Relaxed structures from a DFT study of SiHI2 adsorbed on Mo(111)

They can include metastable forms and reference structures, such as a clean host or a free molecule. Learned potentials proposed many of the starting structures, and made any amorphous part.

A slab (HI2Mo84Si), relaxed in rev-vdW-DF2 with the first 42 atoms held:
88
Lattice="11.7814 0 0 -5.8907 10.203 0 0 0 25" pbc="T T F"
Mo 9.257 0.486 6
Mo 1.683 1.943 6
Mo 5.891 3.401 6
Mo -1.683 4.859 6
Mo 2.525 6.316 6
Mo 6.732 7.774 6
Mo -0.841 9.231 6
Mo 6.732 0.972 6.909
Mo -0.841 2.429 6.909
Mo 3.366 3.887 6.909
Mo 7.574 5.344 6.909
Mo 0 6.802 6.909
Mo 4.208 8.26 6.909
Mo -3.366 9.717 6.909
Mo 0 0 7.818
Mo 4.208 1.458 7.818
Mo 8.415 2.915 7.818
Mo 0.842 4.373 7.818
Mo 5.049 5.83 7.818
Mo -2.525 7.288 7.818
Mo 1.683 8.745 7.818
Mo 9.257 0.486 8.727
Mo 1.683 1.943 8.727
Mo 5.891 3.401 8.727
Mo -1.683 4.859 8.727
Mo 2.525 6.316 8.727
Mo 6.732 7.774 8.727
Mo -0.841 9.231 8.727
Mo 6.732 0.972 9.636
Mo -0.841 2.429 9.636
Mo 3.366 3.887 9.636
Mo 7.574 5.344 9.636
Mo 0 6.802 9.636
Mo 4.208 8.26 9.636
Mo -3.366 9.717 9.636
Mo 0 0 10.545
Mo 4.208 1.458 10.545
Mo 8.415 2.915 10.545
Mo 0.842 4.373 10.545
Mo 5.049 5.83 10.545
Mo -2.525 7.288 10.545
Mo 1.683 8.745 10.545
Mo 9.257 0.491 11.471
Mo 1.683 1.943 11.469
Mo 5.891 3.398 11.469
Mo -1.683 4.857 11.472
Mo 2.518 6.31 11.461
Mo 6.737 7.776 11.468
Mo -0.848 9.232 11.467
Mo 4.202 8.252 12.31
Mo 6.732 0.96 12.404
Mo -0.838 2.419 12.398
Mo 3.371 3.885 12.396
Mo 7.567 5.341 12.404
Mo -0.004 6.803 12.4
Mo -3.372 9.72 12.396
Mo 4.205 1.458 13.299
Mo 8.41 2.916 13.302
Mo 0.832 4.37 13.3
Mo 5.04 5.84 13.257
Mo -2.526 7.285 13.303
Mo 1.688 8.739 13.264
Mo 5.87 10.181 13.305
Mo 9.25 0.482 14.235
Mo 2.506 6.301 14.222
Mo 6.729 7.774 14.234
Mo 1.669 1.937 14.28
Mo 5.874 3.418 14.278
Mo -1.69 4.852 14.29
Mo -0.831 9.226 14.278
Mo 6.735 0.95 15.03
Mo -0.844 2.408 15.041
Mo 3.381 3.919 15.031
Mo 7.539 5.352 15.034
Mo 0.017 6.824 15.041
Mo 4.174 8.22 14.955
Mo -3.378 9.714 15.031
Mo 4.187 1.462 15.742
Mo 8.4 2.916 15.743
Mo 0.837 4.359 15.744
Mo -2.526 7.285 15.748
Mo 5.054 5.819 15.846
Mo 1.656 8.751 15.848
Mo 0.094 0.118 15.863
Si 4.454 8.613 17.257
H 5.451 9.77 17.75
I 5.396 6.555 18.644
I 2.291 9.268 18.642

A slab (HI2Mo84Si), relaxed in rev-vdW-DF2 with the first 42 atoms held:
88
Lattice="11.7814 0 0 -5.8907 10.203 0 0 0 25" pbc="T T F"
Mo 9.257 0.486 6
Mo 1.683 1.943 6
Mo 5.891 3.401 6
Mo -1.683 4.859 6
Mo 2.525 6.316 6
Mo 6.732 7.774 6
Mo -0.841 9.231 6
Mo 6.732 0.972 6.909
Mo -0.841 2.429 6.909
Mo 3.366 3.887 6.909
Mo 7.574 5.344 6.909
Mo 0 6.802 6.909
Mo 4.208 8.26 6.909
Mo -3.366 9.717 6.909
Mo 0 0 7.818
Mo 4.208 1.458 7.818
Mo 8.415 2.915 7.818
Mo 0.842 4.373 7.818
Mo 5.049 5.83 7.818
Mo -2.525 7.288 7.818
Mo 1.683 8.745 7.818
Mo 9.257 0.486 8.727
Mo 1.683 1.943 8.727
Mo 5.891 3.401 8.727
Mo -1.683 4.859 8.727
Mo 2.525 6.316 8.727
Mo 6.732 7.774 8.727
Mo -0.841 9.231 8.727
Mo 6.732 0.972 9.636
Mo -0.841 2.429 9.636
Mo 3.366 3.887 9.636
Mo 7.574 5.344 9.636
Mo 0 6.802 9.636
Mo 4.208 8.26 9.636
Mo -3.366 9.717 9.636
Mo 0 0 10.545
Mo 4.208 1.458 10.545
Mo 8.415 2.915 10.545
Mo 0.842 4.373 10.545
Mo 5.049 5.83 10.545
Mo -2.525 7.288 10.545
Mo 1.683 8.745 10.545
Mo 9.261 0.482 11.469
Mo 1.679 1.944 11.467
Mo 5.888 3.409 11.461
Mo -1.679 4.862 11.47
Mo 2.523 6.316 11.47
Mo 6.73 7.774 11.472
Mo -0.843 9.226 11.47
Mo 6.729 0.973 12.311
Mo -0.851 2.426 12.402
Mo 3.363 3.876 12.396
Mo 7.577 5.339 12.399
Mo 0.006 6.799 12.398
Mo 4.201 8.251 12.399
Mo -3.364 9.717 12.404
Mo 4.215 1.455 13.261
Mo 8.404 2.906 13.262
Mo 0.839 4.368 13.299
Mo 5.043 5.831 13.3
Mo -2.534 7.284 13.302
Mo 1.67 8.768 13.304
Mo 5.889 10.199 13.301
Mo 9.252 0.48 14.234
Mo 5.881 3.413 14.222
Mo -0.848 9.226 14.237
Mo 1.7 1.937 14.275
Mo -1.703 4.843 14.278
Mo 2.514 6.319 14.284
Mo 6.72 7.774 14.291
Mo 6.713 1.005 14.959
Mo -0.867 2.426 15.026
Mo 3.378 3.847 15.032
Mo 7.573 5.305 15.037
Mo -0.004 6.806 15.033
Mo 4.185 8.26 15.042
Mo -3.35 9.732 15.037
Mo 11.778 0.002 15.746
Mo 0.84 4.369 15.742
Mo 5.029 5.828 15.745
Mo -2.537 7.275 15.745
Mo 4.182 1.449 15.848
Mo 8.422 2.92 15.844
Mo 1.727 8.591 15.864
Si 6.853 0.548 17.261
H 1.464 9.305 17.751
I 4.596 0.736 18.641
I 8.492 2.104 18.643

A slab (HI2Mo84Si), relaxed in rev-vdW-DF2 with the first 42 atoms held:
88
Lattice="11.7814 0 0 -5.8907 10.203 0 0 0 25" pbc="T T F"
Mo 9.257 0.486 6
Mo 1.683 1.943 6
Mo 5.891 3.401 6
Mo -1.683 4.859 6
Mo 2.525 6.316 6
Mo 6.732 7.774 6
Mo -0.841 9.231 6
Mo 6.732 0.972 6.909
Mo -0.841 2.429 6.909
Mo 3.366 3.887 6.909
Mo 7.574 5.344 6.909
Mo 0 6.802 6.909
Mo 4.208 8.26 6.909
Mo -3.366 9.717 6.909
Mo 0 0 7.818
Mo 4.208 1.458 7.818
Mo 8.415 2.915 7.818
Mo 0.842 4.373 7.818
Mo 5.049 5.83 7.818
Mo -2.525 7.288 7.818
Mo 1.683 8.745 7.818
Mo 9.257 0.486 8.727
Mo 1.683 1.943 8.727
Mo 5.891 3.401 8.727
Mo -1.683 4.859 8.727
Mo 2.525 6.316 8.727
Mo 6.732 7.774 8.727
Mo -0.841 9.231 8.727
Mo 6.732 0.972 9.636
Mo -0.841 2.429 9.636
Mo 3.366 3.887 9.636
Mo 7.574 5.344 9.636
Mo 0 6.802 9.636
Mo 4.208 8.26 9.636
Mo -3.366 9.717 9.636
Mo 0 0 10.545
Mo 4.208 1.458 10.545
Mo 8.415 2.915 10.545
Mo 0.842 4.373 10.545
Mo 5.049 5.83 10.545
Mo -2.525 7.288 10.545
Mo 1.683 8.745 10.545
Mo -0.841 9.232 11.441
Mo 9.257 0.485 11.474
Mo 1.686 1.949 11.474
Mo 5.893 3.402 11.473
Mo -1.677 4.854 11.469
Mo 2.527 6.32 11.475
Mo 6.72 7.774 11.469
Mo -0.847 2.432 12.349
Mo 6.727 0.967 12.364
Mo 3.363 3.893 12.403
Mo 7.568 5.328 12.389
Mo 0.007 6.79 12.397
Mo 4.209 8.26 12.404
Mo -3.374 9.71 12.382
Mo 0.01 0.008 13.315
Mo 4.218 1.454 13.303
Mo 8.416 2.902 13.305
Mo 0.831 4.386 13.317
Mo 5.044 5.838 13.31
Mo -2.542 7.269 13.263
Mo 1.676 8.746 13.315
Mo -0.853 9.201 14.087
Mo 9.269 0.476 14.203
Mo 1.695 1.952 14.203
Mo -1.708 4.863 14.238
Mo 5.897 3.394 14.263
Mo 2.498 6.336 14.277
Mo 6.73 7.78 14.261
Mo -0.851 2.436 15.025
Mo 3.353 3.908 15.029
Mo 7.564 5.318 15.029
Mo 4.222 8.285 15.046
Mo 6.729 0.98 15.08
Mo -0.004 6.803 15.093
Mo -3.378 9.719 15.056
Mo 0.028 0.013 15.814
Mo 4.185 1.395 15.785
Mo 8.418 2.918 15.82
Mo 0.858 4.363 15.811
Mo 5.031 5.839 15.752
Mo -2.583 7.248 15.811
Mo 1.632 8.774 15.832
Si -0.975 9.151 16.606
H -1.954 8.035 17.411
I -0.089 2.329 17.736
I 7.806 0.923 17.77
